Relaxed structures: Fd-3m TiW(100) [bcc (100)] on P63/mmc Mg(10-10)

5 cells of TiW(100) on 6 of Mg(10-10), with [001] along [1-210]; the film is strained by −0.9% and −0.9% in the plane and +1.3% along its normal. The learned potential PET-MAD placed the film on the substrate, for up to three pairs of terminations. DFT then relaxed up to 6 Å on each side of the interface, with the rest of the substrate held and the rest of the film rigid, and the same atoms of each slab alone.

The interface (60 Mg, 40 Ti and 40 W atoms), relaxed in r2SCAN+rVV10:
140
Lattice="-6.2835 0 0 -3.1418 -15.7095 0 0 0 38.4" pbc="T T F"
Mg -6.287 -11.785 6.83
Mg -3.146 -11.785 6.83
Mg -6.288 -6.548 6.83
Mg -3.146 -6.548 6.83
Mg -6.287 -1.312 6.83
Mg -3.146 -1.312 6.83
Mg -7.858 -14.403 7.593
Mg -4.717 -14.403 7.593
Mg -7.858 -9.166 7.593
Mg -4.717 -9.166 7.593
Mg -4.717 -3.93 7.593
Mg -1.575 -3.93 7.593
Mg -7.857 -11.783 9.52
Mg -4.716 -11.783 9.52
Mg -4.716 -6.546 9.52
Mg -1.574 -6.546 9.52
Mg -4.716 -1.31 9.52
Mg -1.574 -1.31 9.52
Mg -6.285 -14.4 10.372
Mg -3.144 -14.4 10.372
Mg -6.285 -9.163 10.372
Mg -3.144 -9.163 10.372
Mg -6.285 -3.927 10.372
Mg -3.144 -3.927 10.372
Mg -6.284 -11.782 12.226
Mg -3.142 -11.782 12.226
Mg -6.284 -6.546 12.226
Mg -3.142 -6.546 12.226
Mg -6.284 -1.309 12.226
Mg -3.142 -1.309 12.226
Mg -7.854 -14.4 13.133
Mg -4.713 -14.4 13.133
Mg -7.854 -9.164 13.133
Mg -4.713 -9.164 13.133
Mg -4.713 -3.927 13.133
Mg -1.571 -3.927 13.133
Mg -7.844 -11.783 14.796
Mg -4.727 -11.786 14.796
Mg -4.709 -1.345 14.915
Mg -1.575 -1.347 14.933
Mg -4.72 -6.504 15.01
Mg -1.571 -6.503 15.023
Mg -6.28 -14.64 16.04
Mg -3.14 -14.621 15.992
Mg -3.146 -9.073 16.012
Mg -3.144 -3.876 16.003
Mg -6.286 -3.833 16.017
Mg -6.288 -9.065 16.055
Mg -3.145 -11.899 17.202
Mg -6.285 -11.904 17.274
Mg -4.712 -7.072 18.134
Mg -4.713 -1.118 18.052
Mg -1.581 -1.105 18.119
Mg -1.562 -7.072 18.18
Mg -4.715 -4.111 18.632
Mg -7.858 -13.788 18.683
Mg -4.694 -13.795 18.702
Mg -7.872 -10.063 18.721
Mg -4.717 -10.071 18.711
Mg -1.576 -4.102 18.654
Ti -6.294 -15.473 20.344
W -6.287 -11.943 20.445
Ti -3.14 -11.939 20.394
Ti -6.287 -8.411 20.385
Ti -3.134 -5.858 20.395
Ti -6.277 -2.32 20.354
W -3.097 -15.356 20.501
W -3.179 -8.545 20.537
W -6.254 -5.745 20.521
W -3.196 -2.414 20.494
Ti -7.831 -13.558 21.824
Ti -4.741 -10.338 21.837
W -4.723 -13.552 21.872
W -7.847 -10.342 21.887
Ti -4.715 -4.081 21.87
W -1.574 -4.082 21.922
W -4.716 -7.193 22.11
Ti -1.577 -7.199 22.092
W -4.713 -0.981 22.099
Ti -1.569 -0.978 22.063
Ti -3.141 -15.027 23.534
Ti -6.286 -11.948 23.456
W -3.144 -11.949 23.465
Ti -3.148 -8.862 23.545
W -6.277 -15.046 23.563
W -6.291 -8.843 23.574
Ti -6.297 -5.61 23.575
W -3.138 -5.612 23.585
W -6.294 -2.558 23.581
Ti -3.131 -2.56 23.568
Ti -4.709 -13.494 25.149
W -7.856 -13.5 25.159
Ti -7.863 -10.399 25.153
W -4.716 -10.392 25.162
Ti -4.713 -7.239 25.193
W -1.576 -7.24 25.196
W -4.715 -4.086 25.191
Ti -1.573 -4.086 25.196
Ti -4.716 -0.936 25.188
W -1.57 -0.936 25.189
Ti -6.287 -15.085 26.769
W -3.144 -15.085 26.769
W -6.286 -11.944 26.769
Ti -3.145 -11.944 26.769
Ti -6.287 -8.802 26.769
W -3.144 -8.802 26.769
W -6.286 -5.66 26.769
Ti -3.145 -5.66 26.769
Ti -6.287 -2.518 26.769
W -3.144 -2.518 26.769
Ti -7.861 -13.516 28.393
W -4.716 -13.516 28.355
W -7.858 -10.374 28.355
Ti -4.719 -10.374 28.393
W -4.716 -7.232 28.355
Ti -1.577 -7.232 28.393
Ti -4.719 -4.09 28.393
W -1.575 -4.09 28.355
W -4.716 -0.948 28.355
Ti -1.577 -0.949 28.393
W -6.286 -15.087 29.976
Ti -3.147 -15.088 29.993
Ti -6.289 -11.946 29.993
W -3.144 -11.945 29.976
W -6.286 -8.804 29.976
Ti -3.147 -8.804 29.993
Ti -6.289 -5.662 29.993
W -3.144 -5.662 29.976
W -6.286 -2.52 29.976
Ti -3.147 -2.52 29.993
W -7.857 -13.52 31.346
W -4.715 -10.378 31.346
W -1.573 -7.236 31.346
W -4.715 -4.094 31.346
W -1.573 -0.952 31.346
Ti -4.718 -13.506 31.603
Ti -7.86 -10.364 31.603
Ti -4.718 -7.223 31.603
Ti -1.576 -4.081 31.603
Ti -4.718 -0.939 31.603

The strained slab of Fd-3m TiW(100) [bcc (100)] alone (40 Ti and 40 W atoms), relaxed in r2SCAN+rVV10:
80
Lattice="-6.2835 0 0 -3.1418 -15.7095 0 0 0 25.6" pbc="T T F"
Ti -6.286 -15.085 7.222
Ti -3.144 -11.944 7.222
Ti -6.286 -8.801 7.222
Ti -3.144 -5.66 7.222
Ti -6.285 -2.517 7.222
W -3.143 -15.087 7.455
W -6.285 -11.945 7.455
W -3.143 -8.804 7.455
W -6.285 -5.662 7.455
W -3.143 -2.52 7.455
Ti -7.856 -13.515 8.752
W -4.715 -13.515 8.799
W -7.857 -10.373 8.799
Ti -4.714 -10.373 8.752
W -4.715 -7.231 8.799
Ti -1.572 -7.231 8.752
Ti -4.714 -4.09 8.752
W -1.573 -4.089 8.799
W -4.715 -0.947 8.799
Ti -1.572 -0.947 8.752
W -6.285 -15.086 10.386
Ti -3.144 -15.085 10.352
Ti -6.286 -11.943 10.352
W -3.144 -11.944 10.386
W -6.285 -8.802 10.386
Ti -3.144 -8.802 10.352
Ti -6.286 -5.66 10.352
W -3.144 -5.66 10.386
W -6.285 -2.518 10.386
Ti -3.144 -2.518 10.352
W -7.856 -13.515 12.004
Ti -4.715 -13.514 12.007
Ti -7.857 -10.373 12.007
W -4.714 -10.373 12.004
Ti -4.715 -7.231 12.007
W -1.572 -7.231 12.004
W -4.714 -4.089 12.004
Ti -1.573 -4.089 12.007
Ti -4.715 -0.947 12.007
W -1.572 -0.947 12.004
Ti -6.286 -15.086 13.596
W -3.143 -15.086 13.596
W -6.285 -11.944 13.596
Ti -3.144 -11.944 13.596
Ti -6.286 -8.802 13.596
W -3.143 -8.802 13.596
W -6.285 -5.66 13.596
Ti -3.144 -5.66 13.596
Ti -6.286 -2.518 13.596
W -3.143 -2.518 13.596
Ti -7.86 -13.517 15.22
W -4.716 -13.516 15.181
W -7.857 -10.374 15.181
Ti -4.718 -10.375 15.22
W -4.716 -7.232 15.181
Ti -1.577 -7.233 15.22
Ti -4.719 -4.091 15.22
W -1.574 -4.09 15.181
W -4.716 -0.948 15.181
Ti -1.577 -0.949 15.22
W -6.285 -15.088 16.803
Ti -3.147 -15.088 16.82
Ti -6.288 -11.946 16.82
W -3.144 -11.946 16.803
W -6.285 -8.804 16.803
Ti -3.147 -8.805 16.82
Ti -6.288 -5.663 16.82
W -3.144 -5.662 16.803
W -6.285 -2.52 16.803
Ti -3.147 -2.521 16.82
W -7.856 -13.52 18.173
W -4.715 -10.378 18.173
W -1.573 -7.236 18.173
W -4.715 -4.094 18.173
W -1.573 -0.952 18.173
Ti -4.717 -13.507 18.43
Ti -7.859 -10.365 18.43
Ti -4.717 -7.223 18.43
Ti -1.575 -4.081 18.43
Ti -4.717 -0.939 18.43
